Relaxed structures: In0.8125Ga0.1875As/In0.5625Ga0.4375As0.8125Sb0.1875 on In0.75Al0.25As(001)

Each layer is strained to the substrate's lattice, and an alloy is one quasirandom cell.

Bulk In0.5625Ga0.4375As0.8125Sb0.1875, strained in its (001) plane (13 As, 7 Ga, 9 In and 3 Sb atoms), relaxed in r2SCAN+rVV10:
32
Lattice="8.4584 0 0 0 8.4584 0 0 0 11.9535" pbc="T T T"
In 0.04 0.023 0.588
In 4.2 0.032 0.622
Ga 4.254 4.193 0.697
In 8.443 4.207 0.706
As 2.212 4.244 2.07
As 6.264 4.152 2.194
As 2.102 8.424 2.202
Sb 6.369 0.084 2.348
In 2.044 2.169 3.638
In 2.129 6.263 3.735
Ga 6.416 2.272 3.759
In 6.327 6.202 3.857
As 8.392 2.272 5.226
Sb 4.293 2.225 5.255
As 0.037 6.219 5.349
As 4.187 6.199 5.378
In 0.037 0.05 6.695
Ga 8.452 4.21 6.788
In 4.157 8.393 6.778
Ga 4.234 4.261 6.879
As 2.099 4.145 8.151
As 6.357 4.242 8.243
As 2.091 0.103 8.341
Sb 6.338 8.441 8.43
Ga 2.129 2.195 9.663
Ga 6.332 2.256 9.747
In 2.123 6.284 9.695
Ga 6.343 6.196 9.781
As 0.027 2.171 11.016
As 4.21 2.251 11.099
As 8.379 6.293 11.122
As 4.318 6.207 11.207

A superlattice of the two layers (43 As, 14 Ga, 34 In and 5 Sb atoms), relaxed in r2SCAN:
96
Lattice="8.4584 0 0 0 8.4584 0 0 0 36.0087" pbc="T T T"
In 8.398 0.001 0.727
In 8.444 4.247 0.752
In 4.265 8.362 0.832
Ga 4.237 4.324 0.858
As 2.185 4.242 2.195
As 2.086 0.008 2.256
As 6.27 4.351 2.275
As 6.35 8.342 2.398
In 2.152 2.146 3.759
In 6.308 2.153 3.752
In 2.116 6.33 3.765
Ga 6.328 6.305 3.795
As 0 2.12 5.234
As 8.361 6.332 5.188
As 4.232 2.212 5.344
As 4.311 6.254 5.252
In 8.448 4.237 6.745
Ga 4.248 4.252 6.727
In 4.245 8.44 6.739
In 8.439 8.445 6.752
As 2.221 4.239 8.153
As 6.244 4.227 8.176
As 6.329 0.004 8.299
As 2.127 8.456 8.272
In 2.16 2.157 9.775
In 6.309 2.155 9.779
In 2.156 6.307 9.762
In 6.307 6.306 9.766
As 0.002 6.333 11.243
As 8.454 2.118 11.278
As 4.246 2.213 11.389
As 4.233 6.246 11.357
Ga 4.256 4.248 12.793
In 8.435 4.245 12.798
In 4.242 8.442 12.801
In 8.442 8.433 12.812
As 2.223 4.234 14.168
As 6.241 4.311 14.277
As 2.13 8.452 14.322
As 6.322 8.354 14.384
In 6.304 2.132 15.781
In 2.167 2.171 15.766
In 2.176 6.284 15.785
Ga 6.29 6.301 15.762
As 8.355 6.299 17.11
As 0.014 2.128 17.233
As 4.345 6.239 17.31
As 4.23 2.205 17.379
In 8.412 4.257 18.736
In 0.038 8.402 18.668
Ga 4.283 4.229 18.785
In 4.2 8.44 18.787
As 2.195 4.279 20.104
As 6.278 4.186 20.282
As 2.078 8.399 20.305
Sb 6.395 0.064 20.456
In 2.038 2.188 21.671
Ga 6.432 2.282 21.82
In 2.12 6.249 21.828
In 6.334 6.202 21.972
Sb 4.29 2.232 23.293
As 8.403 2.28 23.286
As 0.042 6.218 23.443
As 4.181 6.199 23.458
In 0.035 0.061 24.761
In 4.153 8.406 24.834
Ga 8.454 4.205 24.855
Ga 4.231 4.255 24.937
As 2.097 4.143 26.204
As 6.357 4.239 26.292
As 2.09 0.107 26.396
Sb 6.334 8.442 26.49
Ga 2.124 2.2 27.709
In 2.117 6.283 27.741
Ga 6.333 2.264 27.793
Ga 6.344 6.186 27.833
As 0.027 2.178 29.06
As 4.204 2.267 29.122
As 4.311 6.191 29.242
As 8.38 6.284 29.179
In 0.031 0.029 30.575
In 4.194 0.039 30.553
In 0.002 4.197 30.723
Ga 4.24 4.183 30.7
As 2.22 4.222 32.115
As 2.122 8.441 32.141
As 6.26 4.131 32.177
Sb 6.331 0.098 32.286
In 2.074 2.117 33.667
Ga 6.387 2.249 33.742
In 2.16 6.316 33.692
In 6.301 6.216 33.772
As 8.368 2.149 35.177
As 0.02 6.33 35.204
Sb 4.314 2.218 35.319
As 4.209 6.232 35.342
